Relaxed surfaces of K7Na (Fm-3m)

Miller indices refer to the conventional cell with roughly a = 13.2 Å. A slab's termination, or an adsorbate's site, needn't be the most stable one. Unless it was free, the lattice is the bulk crystal's, which may come from another functional.

A (111) slab (14 K and 2 Na atoms), relaxed in r2SCAN with the first 8 atoms held:
16
Lattice="9.3106 0 0 -4.6553 8.0632 0 0 0 26.9631" pbc="T T F"
K 0 0 11.581
K 4.655 0 11.581
K -2.328 4.032 11.581
K 2.328 4.032 11.581
K 0 2.688 15.382
Na 4.655 2.688 15.382
K -2.328 6.719 15.382
K 2.328 6.719 15.382
K 2.326 1.343 7.763
K 6.985 1.343 7.763
K 4.655 5.377 7.763
Na 0 5.375 8.205
K 2.366 1.366 19.027
K 6.945 1.366 19.027
K 4.655 5.331 19.027
K 0 5.375 19.377

A (331) slab (28 K and 4 Na atoms), relaxed in r2SCAN with the first 16 atoms held:
32
Lattice="9.3106 0 0 4.6553 20.292 0 0 0 29.1535" pbc="T T F"
Na 4.655 1.068 12.311
K 9.311 1.068 12.311
K 6.983 11.214 12.311
K 11.638 11.214 12.311
K 2.328 4.806 13.822
K 6.983 4.806 13.822
K 4.655 14.952 13.822
K 9.311 14.952 13.822
K 4.655 8.544 15.332
Na 9.311 8.544 15.332
K 6.983 18.69 15.332
K 11.638 18.69 15.332
K 4.655 2.136 16.842
K 9.311 2.136 16.842
K 6.983 12.282 16.842
K 11.638 12.282 16.842
K 4.655 20.218 7.641
K 9.311 20.284 7.876
K 2.358 3.621 9.412
K 6.952 3.621 9.412
K 4.655 7.501 10.66
K 7.006 17.727 10.861
K 11.616 17.727 10.861
K 9.311 7.462 10.964
Na 4.655 16.193 17.909
K 2.298 6.083 18.374
K 7.013 6.083 18.374
K 9.311 15.983 18.396
K 6.959 19.674 19.913
K 11.662 19.674 19.913
Na 4.655 3.096 20.706
K 9.311 3.238 21.335

A (100) slab (14 K and 2 Na atoms), relaxed in r2SCAN with the first 8 atoms held:
16
Lattice="9.3106 0 0 0 9.3106 0 0 0 25.4354" pbc="T T F"
Na 0 0 11.072
K 4.655 0 11.072
K 0 4.655 11.072
K 4.655 4.655 11.072
K 2.328 2.328 14.364
K 6.983 2.328 14.364
K 2.328 6.983 14.364
K 6.983 6.983 14.364
K 2.282 2.282 7.89
K 7.029 2.282 7.89
K 2.282 7.029 7.89
K 7.029 7.029 7.89
Na 4.655 4.655 17.098
K 0 0 17.711
K 4.655 0 17.717
K 0 4.655 17.717

A (110) slab (21 K and 3 Na atoms), relaxed in r2SCAN:
24
Lattice="9.3106 0 0 0 13.1672 0 0 0 29.5259" pbc="T T F"
K 2.281 3.54 8.012
K 7.03 3.54 8.012
K 0 12.942 9.785
K 4.655 6.878 10.095
K 4.655 13.041 10.116
Na 0 6.441 10.55
K 2.35 3.16 12.411
K 6.961 3.16 12.411
K 2.305 9.907 12.517
K 7.005 9.907 12.517
K 0 0.003 14.763
K 0 6.484 14.763
K 4.655 6.518 14.763
Na 4.655 13.132 14.763
K 2.305 9.907 17.009
K 7.005 9.907 17.009
K 2.35 3.16 17.115
K 6.961 3.16 17.115
Na 0 6.441 18.976
K 4.655 6.878 19.431
K 4.655 13.041 19.41
K 0 12.942 19.741
K 2.281 3.54 21.514
K 7.03 3.54 21.514
